Relaxed point defects in KPt2Se3 (P-3m1)

Each is one defect in a periodic cell, named by the atoms that it adds and removes. Nearby atoms may have rearranged, and its site needn't be the most stable one. Unless it was free, the lattice is the bulk crystal's, which may come from another functional.

One Se vacancy (K12Pt24Se35), relaxed in r2SCAN+rVV10:
71
Lattice="0 0 12.7654 11.087 6.4011 12.7654 -11.087 6.4011 12.7654" pbc="T T T"
Se 0.05 2.263 5.129
Pt -0.017 0.06 6.375
Pt 1.92 3.159 6.403
Se -1.903 1.272 7.519
K 7.393 4.302 8.857
K 0.105 4.207 8.953
K -3.693 2.165 10.255
Se -5.585 5.31 11.495
Se -1.802 5.308 11.5
Se 5.587 5.333 11.535
Se 9.201 5.327 11.533
Se 0.023 2.166 11.555
Se 1.832 5.298 11.555
Pt -5.549 3.206 12.767
Pt -1.838 3.203 12.772
Pt 1.859 3.194 12.821
Pt 5.552 3.207 12.766
Pt -7.393 6.39 12.766
Pt 0.003 6.391 12.772
Pt 3.703 6.403 12.799
Se -1.878 1.101 14.044
Se -3.694 4.236 14.005
Se 3.721 4.227 14.048
K 7.389 4.299 15.273
K -0.145 4.351 15.339
K -3.598 2.236 16.715
Se -5.526 5.287 17.82
Se -3.646 8.543 17.82
Se 1.761 5.226 17.894
Se 5.575 5.327 17.929
Se 9.175 5.356 17.917
Se 3.645 8.58 17.917
Pt -5.54 3.202 19.126
Pt -1.695 3.481 19.148
Pt -0.167 6.129 19.148
Pt -7.34 6.371 19.116
Pt -3.628 6.362 19.099
Pt 3.635 6.385 19.14
Pt 7.366 6.473 19.149
Pt -5.492 9.572 19.116
Pt 1.773 9.587 19.149
Se -3.644 4.259 20.329
Se -1.815 7.427 20.329
Se 1.643 7.413 20.285
Se -5.533 7.462 20.329
Se 3.757 4.209 20.402
Se -9.158 7.444 20.402
Se 5.521 7.512 20.408
K 3.666 10.65 21.622
K -7.373 8.524 23.049
K -0.026 8.517 23.021
Se -3.696 8.583 24.26
Se 3.683 8.571 24.299
Se 1.87 11.698 24.301
Pt -3.696 6.401 25.508
Pt -1.855 9.604 25.532
Pt 7.395 6.423 25.551
Pt 1.83 9.587 25.551
Pt 0.002 12.795 25.564
Se -9.192 7.466 26.814
Se -5.574 7.486 26.764
Se -1.82 7.482 26.77
Se 1.803 7.477 26.809
Se 5.585 7.511 26.81
Se -0.016 10.611 26.81
K 3.667 10.654 28.038
K -7.375 8.525 29.408
K -0.039 8.399 29.481
Se 1.87 11.711 30.694
Pt -1.848 9.598 31.892
Se -0.049 10.666 33.173
